Relaxed surfaces of LuPtP (P-6m2)

Miller indices refer to the conventional cell with roughly a = 4.0 Å, c = 3.8 Å. A slab's termination, or an adsorbate's site, needn't be the most stable one. Unless it was free, the lattice is the bulk crystal's, which may come from another functional.

A (10-11) slab (3 Lu, 3 P and 3 Pt atoms), relaxed in RPBE with the first 5 atoms held:
9
Lattice="4.1206 0 0 2.0603 5.2533 0 0 0 21.3506" pbc="T T F"
Pt 2.06 0.463 6.631
P 2.06 4.709 6.854
Lu 4.121 2.578 6.984
Pt 2.06 3.436 8.989
Lu 2.06 0.405 9.425
P 4.121 2.521 9.848
Pt 4.121 1.035 11.695
Lu 2.06 3.286 11.894
P 2.06 0.07 12.368

A (10-11) slab (3 Lu, 3 P and 3 Pt atoms), relaxed in RPBE with the first 5 atoms held:
9
Lattice="4.1206 0 0 2.0603 5.2533 0 0 0 21.3506" pbc="T T F"
P 2.06 0.137 6.492
Lu 2.06 3.345 6.949
Pt 4.121 1.094 7.172
P 4.121 2.628 8.989
Lu 2.06 0.405 9.425
Pt 2.06 3.519 9.918
Lu 4.121 2.619 11.87
P 2.06 4.766 12.031
Pt 2.06 0.516 12.234

A (10-11) slab with H added as an adsorbate (1 H, 6 Lu, 6 P and 6 Pt atoms), relaxed in RPBE with the first 10 atoms held:
19
Lattice="2.0603 5.2533 0 -6.1809 5.2533 0 0 0 21.3506" pbc="T T F"
P -4.121 5.39 6.492
P 0 5.39 6.492
Lu -2.06 3.345 6.949
Lu -4.121 8.598 6.949
Pt 0 1.094 7.172
Pt -2.06 6.348 7.172
P 0 2.628 8.989
P -2.06 7.881 8.989
Lu -4.121 5.658 9.425
Lu 0 5.658 9.425
Pt -2.062 3.517 9.878
Pt -4.117 8.791 9.855
P -4.024 10.222 11.782
Lu 0.013 2.624 11.863
P -2.142 4.761 11.948
Lu -2.103 8.002 11.905
Pt -0.029 5.691 12.198
Pt -4.04 5.981 12.523
H -4.429 7.391 13.358

A (10-11) slab with H added as an adsorbate (1 H, 6 Lu, 6 P and 6 Pt atoms), relaxed in RPBE with the first 10 atoms held:
19
Lattice="2.0603 5.2533 0 -6.1809 5.2533 0 0 0 21.3506" pbc="T T F"
Pt -4.121 5.716 6.631
Pt 0 5.716 6.631
P -2.06 4.709 6.854
P -4.121 9.963 6.854
Lu 0 2.578 6.984
Lu -2.06 7.831 6.984
Pt -2.06 3.436 8.989
Pt -4.121 8.689 8.989
Lu -4.121 5.658 9.425
Lu 0 5.658 9.425
P 0.002 2.478 9.844
P -2.062 7.804 9.91
Pt 0.041 0.921 11.673
Pt -2.104 6.172 11.658
Lu -1.993 3.196 11.89
Lu -4.183 8.46 11.88
P -0.003 5.253 12.402
P -4.116 5.255 12.605
H -4.112 5.517 14.016

A (10-11) slab (6 Lu, 6 P and 6 Pt atoms), relaxed in RPBE with the first 10 atoms held:
18
Lattice="2.0603 5.2533 0 -6.1809 5.2533 0 0 0 21.3506" pbc="T T F"
P -4.121 5.39 6.492
P 0 5.39 6.492
Lu -2.06 3.345 6.949
Lu -4.121 8.598 6.949
Pt 0 1.094 7.172
Pt -2.06 6.348 7.172
P 0 2.628 8.989
P -2.06 7.881 8.989
Lu -4.121 5.658 9.425
Lu 0 5.658 9.425
Pt -2.06 3.515 9.917
Pt -4.121 8.771 9.914
Lu 0.004 2.623 11.881
Lu -2.06 7.871 11.876
P -2.066 4.752 12.037
P -4.129 10.018 12.018
Pt -4.126 5.765 12.226
Pt -0.009 5.772 12.226
